Relaxed surfaces of Pt5InP (P4/mmm)

Miller indices refer to the conventional cell with roughly a = 4.0 Å, c = 7.0 Å. A slab's termination, or an adsorbate's site, needn't be the most stable one. Unless it was free, the lattice is the bulk crystal's, which may come from another functional.

A (001) slab with C added as an adsorbate (1 C, 4 In, 4 P and 20 Pt atoms), relaxed in RPBE with the first 23 atoms held:
29
Lattice="5.6828 0 0 0 5.6828 0 0 0 28.5911" pbc="T T F"
P 0 0 6.339
Pt 1.472 1.472 7.366
Pt 4.211 1.472 7.366
Pt 1.472 4.211 7.366
Pt 4.211 4.211 7.366
In 2.841 0 9.439
In 0 2.841 9.439
Pt 0 0 9.518
Pt 2.841 2.841 9.484
Pt 1.417 1.417 11.607
Pt 4.266 1.417 11.607
Pt 1.417 4.266 11.607
Pt 4.266 4.266 11.607
P 2.841 2.841 13.015
P 0 0 13.076
Pt 1.424 1.424 14.484
Pt 4.259 1.424 14.484
Pt 1.424 4.259 14.484
Pt 4.259 4.259 14.484
Pt 0 0 16.607
Pt 2.841 2.841 16.573
In 2.841 0 16.652
In 0 2.841 16.652
Pt 1.427 1.427 18.809
Pt 4.256 1.427 18.809
Pt 1.427 4.256 18.809
Pt 4.256 4.256 18.809
C 0 0 19.133
P 2.841 2.841 20.153

A (001) slab (4 In, 4 P and 20 Pt atoms), relaxed in RPBE with the first 23 atoms held:
28
Lattice="5.6828 0 0 0 5.6828 0 0 0 28.5911" pbc="T T F"
P 0 0 6.339
Pt 1.472 1.472 7.366
Pt 4.211 1.472 7.366
Pt 1.472 4.211 7.366
Pt 4.211 4.211 7.366
In 2.841 0 9.439
In 0 2.841 9.439
Pt 0 0 9.518
Pt 2.841 2.841 9.484
Pt 1.417 1.417 11.607
Pt 4.266 1.417 11.607
Pt 1.417 4.266 11.607
Pt 4.266 4.266 11.607
P 2.841 2.841 13.015
P 0 0 13.076
Pt 1.424 1.424 14.484
Pt 4.259 1.424 14.484
Pt 1.424 4.259 14.484
Pt 4.259 4.259 14.484
Pt 0 0 16.607
Pt 2.841 2.841 16.573
In 2.841 0 16.652
In 0 2.841 16.652
Pt 1.37 1.37 18.716
Pt 4.313 1.37 18.716
Pt 1.37 4.313 18.716
Pt 4.313 4.313 18.716
P 2.841 2.841 19.737

A (001) slab with CH3 added as an adsorbate (1 C, 3 H, 4 In, 4 P and 20 Pt atoms), relaxed in RPBE with the first 23 atoms held:
32
Lattice="5.6828 0 0 0 5.6828 0 0 0 28.5911" pbc="T T F"
P 0 0 6.339
Pt 1.472 1.472 7.366
Pt 4.211 1.472 7.366
Pt 1.472 4.211 7.366
Pt 4.211 4.211 7.366
In 2.841 0 9.439
In 0 2.841 9.439
Pt 0 0 9.518
Pt 2.841 2.841 9.484
Pt 1.417 1.417 11.607
Pt 4.266 1.417 11.607
Pt 1.417 4.266 11.607
Pt 4.266 4.266 11.607
P 2.841 2.841 13.015
P 0 0 13.076
Pt 1.424 1.424 14.484
Pt 4.259 1.424 14.484
Pt 1.424 4.259 14.484
Pt 4.259 4.259 14.484
Pt 0 0 16.607
Pt 2.841 2.841 16.573
In 2.841 0 16.652
In 0 2.841 16.652
Pt 1.378 1.38 18.724
Pt 4.304 1.379 18.726
Pt 1.379 4.304 18.723
Pt 4.303 4.305 18.725
P 2.843 2.84 19.805
C 2.852 2.836 21.666
H 2.53 1.85 22.025
H 3.869 3.045 22.021
H 2.165 3.608 22.033
